Relaxed point defects in SbTaO5 (Cc)

Each is one defect in a periodic cell, named by the atoms that it adds and removes. Nearby atoms may have rearranged, and its site needn't be the most stable one. Unless it was free, the lattice is the bulk crystal's, which may come from another functional.

One O vacancy (O49Sb10Ta10, charge +2), loosely relaxed in r2SCAN:
69
Lattice="7.7745 2.4049 -5.2443 -6.4576 7.2147 -0.0462 5.1407 7.2147 5.3366" pbc="T T T"
Ta 5.781 3.497 -4.081
O 1.042 10.065 -3.994
Sb 2.826 6.036 -3.797
Sb 2.829 10.882 -3.759
O 4.619 2.026 -3.283
O 4.66 6.836 -3.287
O 2.028 7.575 -2.9
O 8.494 5.191 -2.815
O 5.704 4.421 -2.456
O -0.855 6.859 -2.417
O 5.641 9.308 -2.296
O 3.126 5.138 -2.005
O 3.103 9.982 -1.956
O 9.575 7.595 -1.94
Ta 5.149 5.907 -1.464
O 0.295 4.259 -1.403
Ta -1.426 8.419 -1.41
O 0.281 9.174 -1.37
O 6.807 6.732 -1.312
Ta 5.105 10.892 -1.325
O 6.828 11.578 -1.281
Sb 2.06 8.426 -1.198
Sb 2.132 3.572 -1.14
Sb 8.618 5.997 -1.082
Sb 8.615 10.762 -1.087
O 4.027 7.552 -0.714
O 3.962 2.779 -0.628
O -2.475 5.265 -0.61
O 10.423 9.946 -0.597
O 3.985 12.414 -0.605
O 1.404 6.852 -0.259
O 1.374 2.041 -0.212
O 7.797 9.244 -0.187
O 1.387 11.665 -0.22
O 7.868 14.062 -0.2
O -1.463 2.633 0.071
O 4.971 5.132 0.221
O -1.503 7.576 0.243
O 4.946 9.973 0.328
O 4.988 14.763 0.256
O 2.45 9.229 0.633
O 2.436 4.472 0.662
O -4.012 6.864 0.656
O 8.924 11.661 0.692
O 2.441 14.069 0.688
Ta 4.395 8.258 0.963
Ta -2.004 10.789 1.201
O -0.33 5.304 1.283
Ta -2.036 6.056 1.32
O -0.28 10.106 1.331
O 6.158 12.501 1.34
Ta 4.454 13.219 1.278
O 6.095 7.698 1.362
Sb 1.478 6.06 1.495
Sb 1.53 10.85 1.499
Sb 7.937 8.457 1.553
O 3.328 6.953 2.036
O -3.113 9.253 2.013
O 3.398 11.559 2.031
O 0.689 7.594 2.406
O 7.091 9.943 2.478
O 0.799 12.37 2.473
O -2.129 11.717 2.81
O 2.004 9.889 3.263
O 1.764 14.802 3.329
Ta 3.761 5.998 3.898
O 5.453 6.791 3.974
Ta 3.634 11.049 4.008
Sb 0.776 13.254 4.176

One Ta vacancy (O50Sb10Ta9, charge -5), loosely relaxed in r2SCAN:
69
Lattice="7.7745 2.4049 -5.2443 -6.4576 7.2147 -0.0462 5.1407 7.2147 5.3366" pbc="T T T"
Ta 5.833 3.831 -4.162
O 1.013 10.074 -3.991
Sb 2.824 6.04 -3.776
Sb 2.783 10.851 -3.799
O 4.603 2.014 -3.26
O 4.642 6.858 -3.284
O 2.01 7.559 -2.857
O 8.509 5.159 -2.78
O -0.83 6.938 -2.457
O 5.59 9.285 -2.52
O 5.625 4.451 -2.356
O 3.169 5.182 -2.007
O 3.075 9.979 -1.967
O 9.566 7.552 -1.889
Ta -1.381 8.522 -1.474
O 0.411 4.633 -1.44
Ta 5.096 6.017 -1.405
Ta 5.083 10.762 -1.428
O 6.842 6.707 -1.29
O 0.375 9.139 -1.335
O 6.788 11.5 -1.324
Sb 1.926 3.657 -1.187
Sb 2.186 8.364 -1.122
Sb 8.616 10.788 -1.109
Sb 8.64 5.934 -1.03
O 3.981 7.558 -0.699
O 4.009 12.37 -0.657
O 3.928 2.803 -0.64
O -2.573 5.277 -0.638
O 10.454 9.989 -0.59
O 1.384 2.042 -0.229
O 1.389 6.887 -0.173
O 7.857 9.251 -0.189
O 1.36 11.632 -0.176
O 7.78 14.086 -0.153
O 4.951 5.154 0.243
O -1.494 7.571 0.152
O 4.976 9.909 0.194
O 4.943 14.659 0.238
O -1.387 2.898 0.389
O -4.067 6.878 0.646
O 2.452 4.443 0.705
O 2.465 9.234 0.686
O 8.905 11.672 0.692
O 2.458 14.053 0.696
Ta -1.978 5.909 1.05
Ta -2.056 10.792 1.173
O -0.261 5.264 1.32
O 6.181 7.679 1.316
O -0.323 10.125 1.265
O 6.205 12.457 1.269
Ta 4.42 8.433 1.395
Ta 4.438 13.057 1.398
Sb 1.522 6.01 1.52
Sb 7.958 8.453 1.568
Sb 1.544 10.834 1.594
O -3.158 9.252 1.945
O 3.312 11.639 1.851
O 3.312 6.808 2.041
O 0.7 7.508 2.433
O 7.184 9.988 2.436
O 0.701 12.38 2.436
O -2.161 11.695 2.81
O 4.386 9.22 2.92
O 1.645 9.92 3.296
O 1.764 14.794 3.329
Ta 3.748 5.987 3.97
O 5.476 6.698 4.002
Sb 0.841 13.191 4.171

One Ta vacancy (O50Sb10Ta9, charge -4, atomic moments summing to 0.8 μB), loosely relaxed in r2SCAN:
69
Lattice="7.7745 2.4049 -5.2443 -6.4576 7.2147 -0.0462 5.1407 7.2147 5.3366" pbc="T T T"
Ta 5.825 3.851 -4.17
O 1.001 10.088 -3.998
Sb 2.812 6.042 -3.788
Sb 2.775 10.846 -3.798
O 4.598 2.008 -3.253
O 4.618 6.848 -3.27
O 2.002 7.55 -2.857
O 8.499 5.162 -2.796
O -0.82 6.894 -2.462
O 5.586 9.278 -2.519
O 5.589 4.466 -2.365
O 3.111 5.174 -1.98
O 3.07 9.972 -1.971
O 9.566 7.554 -1.902
Ta -1.359 8.472 -1.491
Ta 5.103 6.025 -1.39
Ta 5.075 10.756 -1.438
O 0.451 4.566 -1.31
O 6.838 6.718 -1.289
O 0.381 9.115 -1.334
O 6.776 11.51 -1.322
Sb 2.137 3.579 -1.143
Sb 2.188 8.347 -1.12
Sb 8.605 10.8 -1.118
Sb 8.63 5.933 -1.047
O 3.976 7.548 -0.686
O 4.006 12.383 -0.685
O 3.972 2.787 -0.625
O -2.584 5.268 -0.634
O 10.445 10.01 -0.594
O 1.372 2.059 -0.233
O 1.381 6.801 -0.225
O 7.846 9.271 -0.182
O 1.367 11.628 -0.184
O 7.756 14.089 -0.161
O -1.492 7.552 0.149
O 4.958 5.137 0.247
O 4.958 9.913 0.187
O 4.943 14.691 0.23
O -1.388 2.912 0.371
O -4.074 6.883 0.638
O 2.465 4.438 0.701
O 2.449 9.209 0.687
O 8.888 11.679 0.697
O 2.451 14.063 0.675
Ta -1.993 5.9 1.058
Ta -2.02 10.793 1.219
O -0.267 5.261 1.313
O 6.176 7.699 1.319
O -0.302 10.109 1.278
O 6.171 12.458 1.337
Ta 4.407 13.086 1.324
Ta 4.417 8.455 1.402
Sb 1.514 6.015 1.527
Sb 7.956 8.458 1.563
Sb 1.554 10.837 1.59
O 3.323 11.652 1.836
O -3.159 9.254 1.937
O 3.306 6.828 2.042
O 0.689 7.516 2.421
O 0.704 12.382 2.427
O 7.18 10.007 2.457
O -2.146 11.711 2.828
O 4.424 9.306 2.9
O 1.659 9.923 3.295
O 1.763 14.796 3.322
Ta 3.749 6.024 3.962
O 5.478 6.722 3.991
Sb 0.834 13.189 4.164

One Sb vacancy (O50Sb9Ta10, charge -5), loosely relaxed in r2SCAN:
69
Lattice="7.7745 2.4049 -5.2443 -6.4576 7.2147 -0.0462 5.1407 7.2147 5.3366" pbc="T T T"
Ta 5.831 3.566 -4.051
O 0.828 9.854 -4.119
Sb 2.812 6.03 -3.78
O 4.623 2.037 -3.28
O 4.65 6.777 -3.288
O 8.544 5.262 -2.807
O 2.043 7.529 -2.828
O -0.833 6.933 -2.511
O 5.656 9.232 -2.414
O 5.71 4.442 -2.345
O 3.1 5.125 -1.979
O 9.588 7.677 -1.885
O 3.166 9.912 -1.768
Ta 4.856 10.81 -1.553
O 0.347 4.471 -1.453
Ta 5.106 5.956 -1.384
Ta -1.366 8.477 -1.43
O 0.371 9.142 -1.33
O 6.699 11.454 -1.262
O 6.745 6.799 -1.23
Sb 2.102 3.51 -1.148
Sb 8.58 5.974 -1.137
Sb 2.181 8.396 -1.118
Sb 8.511 10.805 -1.089
O -2.419 5.111 -0.77
O 4.037 2.798 -0.641
O 3.98 7.535 -0.601
O 10.386 10.049 -0.607
O 3.979 12.391 -0.599
O 1.258 2.09 -0.382
O 1.382 6.878 -0.2
O 7.861 9.201 -0.204
O 1.364 11.674 -0.159
O 7.81 14.049 -0.182
O -1.429 7.529 0.146
O -1.452 2.77 0.218
O 4.984 9.939 0.245
O 4.934 14.722 0.187
O 5.012 5.153 0.263
O -3.844 6.681 0.594
O 2.497 4.507 0.669
O 2.415 9.233 0.74
O 8.853 11.682 0.691
O 2.428 14.055 0.662
O -0.311 5.31 1.241
Ta -2.104 6.002 1.192
Ta 4.465 8.437 1.207
Ta 4.414 13.181 1.24
Ta -2.085 10.803 1.263
O 6.141 12.516 1.334
O 6.168 7.678 1.389
O -0.322 10.127 1.352
Sb 1.489 6.031 1.528
Sb 1.488 10.848 1.547
Sb 7.965 8.458 1.553
O 3.315 6.884 2.026
O -2.963 9.308 2.003
O 3.335 11.634 2.002
O 7.218 10.052 2.345
O 0.689 7.583 2.417
O 0.746 12.403 2.465
O -2.148 11.797 2.833
O 4.289 9.282 2.867
O 1.756 9.972 3.333
O 1.811 14.803 3.308
Ta 3.763 6.125 3.93
Ta 3.85 10.825 3.928
O 5.517 6.739 3.966
Sb 0.861 13.209 4.203

One Sb vacancy (O50Sb9Ta10, charge -4, atomic moments summing to 0.8 μB), loosely relaxed in r2SCAN:
69
Lattice="7.7745 2.4049 -5.2443 -6.4576 7.2147 -0.0462 5.1407 7.2147 5.3366" pbc="T T T"
O 0.81 9.851 -4.128
Ta 5.81 3.566 -4.043
Sb 2.812 6.052 -3.795
O 4.596 2.041 -3.271
O 4.65 6.786 -3.296
O 8.47 5.155 -2.825
O 2.039 7.543 -2.84
O -0.845 6.929 -2.514
O 5.659 9.241 -2.417
O 5.691 4.446 -2.345
O 3.11 5.156 -1.99
O 9.582 7.639 -1.915
O 3.179 9.912 -1.766
Ta 4.866 10.807 -1.554
O 0.374 4.387 -1.399
Ta 5.129 5.98 -1.394
Ta -1.358 8.471 -1.438
O 6.776 6.798 -1.251
O 0.369 9.142 -1.341
O 6.698 11.474 -1.269
Sb 8.592 5.954 -1.186
Sb 2.173 3.608 -1.133
Sb 2.182 8.397 -1.125
Sb 8.5 10.819 -1.081
O -2.416 5.117 -0.778
O 4.007 2.8 -0.635
O 3.986 7.545 -0.607
O 10.368 10.037 -0.605
O 3.969 12.402 -0.618
O 1.348 2.104 -0.202
O 1.388 6.87 -0.214
O 7.828 9.238 -0.164
O 1.365 11.677 -0.18
O 7.805 14.041 -0.206
O -1.429 7.541 0.148
O -1.449 2.746 0.188
O 4.988 5.155 0.242
O 4.945 14.727 0.174
O 4.98 9.956 0.254
O -3.839 6.666 0.575
O 2.432 14.053 0.639
O 2.469 4.483 0.67
O 2.42 9.229 0.737
O 8.834 11.68 0.708
O -0.31 5.308 1.233
Ta -2.101 6.012 1.189
Ta 4.468 8.448 1.202
Ta 4.415 13.191 1.22
O -0.302 10.116 1.335
Ta -2.039 10.813 1.28
O 6.161 7.674 1.374
O 6.141 12.519 1.355
Sb 1.471 6.055 1.529
Sb 1.503 10.85 1.525
Sb 7.963 8.425 1.553
O 3.3 6.882 2.025
O -2.964 9.338 2.01
O 3.344 11.635 1.99
O 0.675 7.588 2.43
O 0.747 12.402 2.438
O 7.157 9.948 2.492
O -2.12 11.822 2.833
O 4.31 9.267 2.887
O 1.765 9.98 3.327
O 1.792 14.802 3.325
Ta 3.779 6.145 3.925
Ta 3.82 10.825 3.911
O 5.532 6.771 3.976
Sb 0.862 13.184 4.18

One interstitial O atom (O51Sb10Ta10, charge -2), loosely relaxed in r2SCAN:
71
Lattice="7.7745 2.4049 -5.2443 -6.4576 7.2147 -0.0462 5.1407 7.2147 5.3366" pbc="T T T"
Ta 5.792 3.503 -4.118
O 1.054 10.053 -3.976
Sb 2.812 6.001 -3.832
Sb 2.828 10.843 -3.788
O 4.648 2.032 -3.262
O 4.623 6.873 -3.345
O 2.035 7.547 -2.906
O 8.536 5.176 -2.813
O 5.676 4.539 -2.587
O -0.844 6.906 -2.434
O 5.622 9.408 -2.423
O 3.115 5.163 -2.026
O 9.6 7.559 -1.973
O 3.096 9.989 -1.994
Ta 5.101 6.027 -1.482
O 6.819 6.784 -1.354
Ta -1.363 8.469 -1.407
O 0.364 9.161 -1.358
Ta 5.153 11.108 -1.439
O 0.397 4.358 -1.329
Sb 2.179 8.396 -1.187
O 6.939 11.477 -1.223
Sb 2.194 3.575 -1.121
Sb 8.579 5.984 -1.072
Sb 8.717 10.711 -1.106
O -2.449 5.193 -0.664
O 3.984 7.57 -0.664
O 3.975 2.747 -0.601
O 10.501 9.899 -0.613
O 3.795 12.28 -0.454
O 1.369 6.879 -0.267
O 1.364 2.064 -0.216
O 7.889 9.213 -0.173
O 1.268 11.703 -0.203
O 7.859 14.022 -0.221
O 5 4.929 -0.089
O -1.446 2.667 0.109
O 4.979 9.988 0.127
O -1.462 7.543 0.19
O 4.972 14.707 0.21
O -3.989 6.842 0.628
O 2.445 9.294 0.62
O 2.482 4.495 0.671
O 8.948 11.628 0.692
O 2.43 14.079 0.689
Ta 4.448 8.485 1.19
O -0.299 5.295 1.28
Ta -2.023 6.038 1.266
O 6.149 7.724 1.335
Ta -2.02 10.883 1.331
O 6.14 12.472 1.327
Ta 4.432 13.248 1.261
O -0.308 10.116 1.352
Sb 1.491 6.096 1.48
Sb 1.508 10.861 1.507
Sb 7.958 8.45 1.57
O -3.135 9.162 1.86
O 3.187 7.032 2.042
O 3.333 11.657 2.039
O 4.851 5.37 2.101
O 0.619 7.554 2.407
O 0.868 12.43 2.444
O 7.201 9.998 2.473
O 4.382 9.376 2.813
O 1.837 9.94 3.291
O -2.383 10.885 3.292
O 1.779 14.82 3.342
Ta 3.887 5.764 3.697
Ta 3.807 10.884 3.895
O -0.976 13.914 4.103
Sb 0.85 13.203 4.176

One interstitial O atom (O51Sb10Ta10, charge -1, atomic moments summing to 0.9 μB), loosely relaxed in r2SCAN:
71
Lattice="7.7745 2.4049 -5.2443 -6.4576 7.2147 -0.0462 5.1407 7.2147 5.3366" pbc="T T T"
Ta 5.783 3.527 -4.093
O 1.047 10.074 -3.975
Sb 2.814 6.015 -3.828
Sb 2.831 10.851 -3.788
O 4.646 2.034 -3.271
O 4.628 6.858 -3.347
O 2.038 7.555 -2.901
O 8.528 5.18 -2.827
O 5.67 4.531 -2.551
O -0.838 6.898 -2.442
O 5.629 9.324 -2.416
O 3.116 5.161 -2.024
O 9.58 7.576 -1.97
O 3.11 9.977 -1.99
Ta 5.099 6.041 -1.47
Ta -1.363 8.462 -1.416
O 0.362 9.153 -1.356
Ta 5.136 10.931 -1.407
O 0.389 4.35 -1.345
O 6.822 6.771 -1.349
O 6.888 11.478 -1.257
Sb 2.172 8.387 -1.175
Sb 2.187 3.574 -1.138
Sb 8.594 5.983 -1.091
Sb 8.685 10.732 -1.11
O -2.452 5.192 -0.68
O 3.984 7.57 -0.659
O 3.98 2.757 -0.606
O 10.488 9.926 -0.625
O 3.896 12.338 -0.563
O 1.37 6.862 -0.263
O 1.376 2.064 -0.219
O 7.876 9.219 -0.182
O 1.329 11.678 -0.224
O 7.854 14.04 -0.221
O 4.998 4.979 -0.029
O -1.459 2.681 0.115
O -1.467 7.543 0.192
O 4.974 9.942 0.17
O 4.95 14.764 0.237
O -3.988 6.85 0.625
O 2.445 9.275 0.633
O 2.481 4.487 0.67
O 8.936 11.636 0.686
O 2.441 14.068 0.671
Ta -2.019 6.008 1.225
Ta 4.431 8.424 1.234
O -0.302 5.274 1.268
O 6.147 7.694 1.343
O -0.322 10.129 1.343
Ta -2.04 10.862 1.289
O 6.143 12.49 1.313
Ta 4.431 13.24 1.259
Sb 1.48 6.077 1.48
Sb 1.511 10.856 1.5
Sb 7.957 8.443 1.559
O -3.126 9.192 1.922
O 3.218 6.986 2.022
O 3.354 11.646 1.999
O 4.874 5.308 2.189
O 0.642 7.563 2.398
O 0.885 12.436 2.43
O 7.192 9.989 2.46
O 4.37 9.348 2.831
O 1.826 9.95 3.287
O -2.353 11.082 3.28
O 1.785 14.819 3.333
Ta 3.837 5.886 3.789
Ta 3.801 10.875 3.889
O 5.485 6.739 4.138
Sb 0.85 13.21 4.167

One interstitial Ta atom (O50Sb10Ta11, charge +5), loosely relaxed in r2SCAN:
71
Lattice="7.7745 2.4049 -5.2443 -6.4576 7.2147 -0.0462 5.1407 7.2147 5.3366" pbc="T T T"
Ta 5.856 3.604 -4.03
O 1.095 10.077 -3.913
Sb 2.84 5.938 -3.784
Sb 2.877 10.89 -3.804
O 4.704 1.994 -3.315
O 4.642 6.787 -3.227
O 8.618 5.277 -2.858
O 1.991 7.492 -2.945
O 5.692 4.415 -2.362
O -0.743 6.804 -2.418
O 5.638 9.276 -2.419
O 3.128 5.116 -1.955
O 3.135 10.006 -1.983
O 9.585 7.537 -1.797
Ta -1.522 8.338 -1.661
Ta 5.152 5.942 -1.354
O 0.465 4.3 -1.319
O 6.845 6.693 -1.276
Sb 2.346 8.349 -1.322
Ta 5.12 10.808 -1.32
O 6.849 11.507 -1.302
Sb 2.241 3.452 -1.24
O 0.376 8.94 -1.128
Sb 8.627 5.903 -1.033
Sb 8.656 10.821 -1.003
O -2.418 5.193 -0.665
O 4.053 2.694 -0.642
O 3.99 7.517 -0.631
O 10.477 10.008 -0.58
O 4.008 12.36 -0.598
O 1.422 1.981 -0.277
O 7.857 9.216 -0.26
O 1.383 11.578 -0.203
O 7.887 13.989 -0.168
O 1.446 6.877 -0.026
O -1.4 2.749 0.246
O 4.835 9.843 0.238
O 5.024 5.075 0.294
O -1.35 7.595 0.287
O 5.025 14.765 0.279
O 2.544 4.309 0.625
O -3.908 6.843 0.648
O 2.239 9.181 0.702
O 2.452 13.993 0.718
Sb 0.382 8.297 0.801
O 8.983 11.62 0.773
Ta 4.547 13.192 1.223
O -0.296 5.303 1.31
Ta -2.113 5.874 1.277
O 6.137 7.59 1.334
Ta 4.435 8.287 1.328
Ta -2.056 10.8 1.25
O 6.2 12.378 1.312
Sb 7.92 8.372 1.444
O -0.214 10.034 1.41
Ta 1.555 5.609 1.613
Sb 1.62 11.034 1.608
O 3.278 6.776 2.04
O -3.075 9.22 1.99
O 3.416 11.658 2.058
O 7.214 9.912 2.358
O 0.668 12.441 2.448
O 0.726 7.462 2.477
O -2.171 11.694 2.836
O 4.355 9.266 2.902
O 1.83 9.961 3.311
O 1.824 14.762 3.316
Ta 3.812 6.073 3.95
Ta 3.893 10.828 3.933
O 5.53 6.732 4.047
Sb 0.85 13.15 4.222

One interstitial Sb atom (O50Sb11Ta10, charge +5), loosely relaxed in r2SCAN:
71
Lattice="7.7745 2.4049 -5.2443 -6.4576 7.2147 -0.0462 5.1407 7.2147 5.3366" pbc="T T T"
Ta 5.865 3.606 -4.026
O 1.092 10.053 -3.93
Sb 2.841 5.944 -3.776
Sb 2.879 10.873 -3.814
O 4.7 1.997 -3.324
O 4.646 6.783 -3.221
O 1.983 7.491 -2.936
O 8.567 5.199 -2.849
O -0.762 6.807 -2.42
O 5.653 9.272 -2.42
O 5.691 4.398 -2.35
O 3.145 9.998 -1.987
O 3.124 5.119 -1.948
O 9.602 7.516 -1.819
Ta -1.543 8.346 -1.669
Ta 5.156 5.933 -1.356
O 0.457 4.302 -1.33
O 6.845 6.688 -1.283
Sb 2.35 8.36 -1.323
Ta 5.132 10.804 -1.341
O 6.858 11.509 -1.314
Sb 2.23 3.461 -1.225
Sb 8.635 5.899 -1.063
O 0.366 8.941 -1.141
Sb 8.662 10.83 -0.996
O -2.414 5.186 -0.661
O 4.043 2.705 -0.635
O 3.974 7.506 -0.617
O 10.477 10.007 -0.578
O 4.012 12.352 -0.598
O 1.419 1.973 -0.283
O 7.853 9.225 -0.269
O 1.385 11.585 -0.204
O 7.885 13.988 -0.164
O 1.385 6.862 -0.045
O -1.399 2.748 0.247
O 4.834 9.848 0.236
O 5.023 5.092 0.305
O -1.371 7.601 0.285
O 5.023 14.76 0.292
O 2.52 4.311 0.662
O -3.902 6.833 0.657
O 2.22 9.174 0.689
O 2.457 14.001 0.697
Sb 0.349 8.324 0.782
O 8.985 11.624 0.777
Ta 4.537 13.177 1.231
O -0.278 5.275 1.311
Ta -2.065 5.852 1.277
O 6.146 7.593 1.325
Ta 4.452 8.301 1.313
Ta -2.089 10.832 1.264
O 6.2 12.382 1.315
Sb 7.926 8.376 1.436
O -0.233 10.05 1.405
Sb 1.592 5.726 1.609
Sb 1.606 11.04 1.605
O 3.292 6.77 2.044
O -3.078 9.223 2.001
O 3.41 11.648 2.055
O 7.22 9.911 2.366
O 0.731 7.465 2.454
O 0.674 12.449 2.456
O 4.348 9.257 2.9
O -2.141 11.697 2.863
O 1.826 9.957 3.305
O 1.819 14.765 3.316
Ta 3.889 10.823 3.932
Ta 3.825 6.066 3.977
O 5.538 6.738 4.047
Sb 0.856 13.151 4.233

One interstitial Sb atom (O50Sb11Ta10, charge +3), loosely relaxed in r2SCAN:
71
Lattice="7.7745 2.4049 -5.2443 -6.4576 7.2147 -0.0462 5.1407 7.2147 5.3366" pbc="T T T"
Ta 5.782 3.564 -4.091
O 1.005 10.002 -4.046
Sb 2.742 5.988 -3.87
Sb 2.755 10.821 -3.766
O 4.6 6.836 -3.362
O 4.696 2.025 -3.265
O 1.995 7.534 -2.954
O 8.386 5.124 -2.81
O 5.648 4.446 -2.459
O -0.844 6.849 -2.449
O 5.618 9.254 -2.336
O 3.059 5.176 -2.026
O 3.054 9.961 -1.955
O 9.567 7.584 -1.941
Ta 4.915 5.975 -1.597
Ta -1.333 8.396 -1.41
Ta 5.076 10.817 -1.368
O 0.356 4.365 -1.311
O 0.376 9.113 -1.322
O 6.791 11.53 -1.32
Sb 8.64 6.005 -1.155
Sb 2.165 8.296 -1.219
Sb 2.126 3.556 -1.096
O 6.704 6.594 -1.101
Sb 8.592 10.745 -1.102
O 3.943 2.692 -0.642
O -2.449 5.213 -0.629
O 3.994 7.573 -0.648
O 10.443 9.958 -0.607
O 3.903 12.38 -0.639
O 1.38 6.788 -0.271
O 1.347 2.001 -0.218
O 7.835 9.219 -0.204
O 7.79 14.071 -0.222
O 4.752 4.99 0.027
O 1.306 11.748 -0.012
O -1.461 2.74 0.217
O -1.454 7.547 0.249
O 4.864 14.697 0.2
O 4.899 10.021 0.285
O 2.44 9.159 0.645
O 2.407 4.377 0.713
O -3.991 6.864 0.698
O 8.885 11.621 0.696
O 2.239 14.042 0.71
Sb 6.457 5.875 1.094
Ta -2.127 10.649 1.212
Ta -1.98 6.008 1.26
Ta 4.333 8.497 1.288
O -0.316 10.165 1.314
O 6.09 12.441 1.289
Ta 4.392 13.148 1.275
O -0.29 5.255 1.385
O 6.162 7.968 1.4
Sb 1.514 6.048 1.482
Sb 8.028 8.622 1.601
Sb 1.586 10.616 1.589
O 3.357 6.838 1.995
O -3.196 9.204 1.996
O 3.34 11.575 2.008
O 0.74 7.602 2.373
O 7.175 10.092 2.468
O 0.956 12.218 2.618
O -2.148 11.721 2.729
O 4.269 9.317 2.918
O 1.776 14.792 3.311
O 1.813 9.903 3.386
Ta 3.777 6.016 3.909
O 5.53 6.686 3.893
Ta 3.787 10.9 3.966
Sb 0.876 13.238 4.279

One interstitial Sb atom (O50Sb11Ta10, charge +4, atomic moments summing to 0.9 μB), loosely relaxed in r2SCAN:
71
Lattice="7.7745 2.4049 -5.2443 -6.4576 7.2147 -0.0462 5.1407 7.2147 5.3366" pbc="T T T"
Ta 5.803 3.582 -4.052
O 0.999 9.975 -4.045
Sb 2.718 5.988 -3.891
Sb 2.792 10.753 -3.828
O 4.638 6.822 -3.322
O 4.675 2.065 -3.229
O 8.375 5.107 -3.057
O 2.023 7.539 -2.974
O -0.853 6.881 -2.452
O 5.647 4.44 -2.379
O 5.628 9.24 -2.377
O 3.056 5.163 -1.985
O 9.602 7.68 -2.014
O 3.058 9.97 -1.971
Ta 4.857 5.974 -1.6
Sb 8.785 5.972 -1.424
Ta -1.319 8.429 -1.402
Ta 5.109 10.786 -1.366
O 0.339 4.347 -1.291
O 0.388 9.146 -1.333
O 6.805 11.519 -1.28
Sb 2.166 8.322 -1.238
Sb 2.119 3.55 -1.078
O 6.656 6.625 -1.081
Sb 8.587 10.723 -1.056
O -2.493 5.208 -0.678
O 3.993 2.808 -0.627
O 3.956 7.547 -0.646
O 10.426 9.982 -0.559
O 3.982 12.314 -0.629
O 1.398 1.951 -0.273
O 1.341 6.829 -0.307
O 7.798 14.05 -0.261
O 7.81 9.194 -0.155
O 1.316 11.653 -0.009
O -1.497 2.753 0.23
O -1.46 7.557 0.24
O 4.757 14.688 0.214
O 5.048 5.207 0.342
O 5.001 9.908 0.275
O 2.497 4.466 0.67
O -3.985 6.807 0.681
O 2.473 9.153 0.653
O 8.858 11.619 0.745
Sb 6.801 5.954 0.792
O 2.158 14.046 0.824
Ta -1.968 6.006 1.22
Ta 4.331 8.453 1.291
O -0.367 10.051 1.334
Ta -2.119 10.698 1.264
O 6.067 12.445 1.327
Ta 4.36 13.135 1.286
O -0.264 5.283 1.365
Sb 1.522 6.122 1.447
O 6.165 7.659 1.466
Sb 1.504 10.54 1.616
Sb 8.017 8.636 1.661
O 3.358 6.854 2.009
O -3.191 9.216 1.998
O 3.231 11.598 2.042
O 0.763 7.664 2.381
O 7.081 10.066 2.478
O 0.653 12.294 2.453
O -2.173 11.692 2.825
O 4.263 9.317 2.893
O 1.77 9.945 3.434
O 1.772 14.812 3.364
Ta 3.753 6.023 3.931
O 5.487 6.715 3.981
Ta 3.765 10.893 3.96
Sb 0.832 13.242 4.234

One interstitial Sb atom (O50Sb11Ta10, charge +2, atomic moments summing to 0.9 μB), loosely relaxed in r2SCAN:
71
Lattice="7.7745 2.4049 -5.2443 -6.4576 7.2147 -0.0462 5.1407 7.2147 5.3366" pbc="T T T"
Ta 5.788 3.569 -4.067
O 0.998 9.974 -4.062
Sb 2.725 5.986 -3.862
Sb 2.759 10.792 -3.804
O 4.59 6.829 -3.362
O 4.699 2.039 -3.245
O 1.99 7.539 -2.952
O 8.374 5.095 -2.923
O -0.848 6.857 -2.45
O 5.647 4.456 -2.447
O 5.62 9.258 -2.349
O 3.026 5.171 -2.023
O 9.645 7.657 -1.999
O 3.055 9.969 -1.967
Ta 4.885 5.983 -1.568
Ta -1.339 8.39 -1.397
Ta 5.082 10.834 -1.374
O 0.352 4.362 -1.305
Sb 8.65 6.009 -1.259
O 0.368 9.125 -1.321
O 6.805 11.526 -1.309
Sb 2.158 8.32 -1.225
Sb 2.122 3.549 -1.097
Sb 8.597 10.734 -1.087
O 6.596 6.639 -1.046
O 3.96 7.591 -0.663
O 3.945 2.697 -0.641
O -2.448 5.2 -0.627
O 10.452 9.972 -0.6
O 3.955 12.365 -0.641
O 1.356 1.973 -0.26
O 1.36 6.81 -0.285
O 7.855 9.206 -0.194
O 7.784 14.061 -0.214
O 1.323 11.706 0.012
O 4.738 5.001 0.051
O -1.462 2.737 0.219
O 4.84 14.702 0.193
O -1.454 7.528 0.252
O 4.924 10.012 0.264
O 2.454 9.156 0.647
O 2.398 4.385 0.698
O -3.987 6.839 0.704
O 8.882 11.622 0.708
O 2.212 14.048 0.828
Sb 6.527 5.889 1.039
Ta -2.122 10.67 1.217
Ta -1.976 5.985 1.271
Ta 4.35 8.499 1.281
O -0.34 10.112 1.329
O 6.066 12.457 1.304
Ta 4.355 13.148 1.264
O -0.272 5.269 1.4
O 6.165 7.973 1.412
Sb 1.536 6.082 1.465
Sb 8.037 8.615 1.621
Sb 1.562 10.583 1.598
O 3.395 6.854 1.965
O -3.194 9.205 1.976
O 3.336 11.566 2.019
O 0.758 7.63 2.369
O 7.178 10.097 2.462
O 0.944 12.198 2.631
O -2.135 11.711 2.75
O 4.282 9.316 2.918
O 1.821 9.896 3.401
O 1.773 14.801 3.362
Ta 3.772 6.021 3.905
O 5.536 6.68 3.902
Ta 3.789 10.89 3.964
Sb 0.87 13.225 4.284
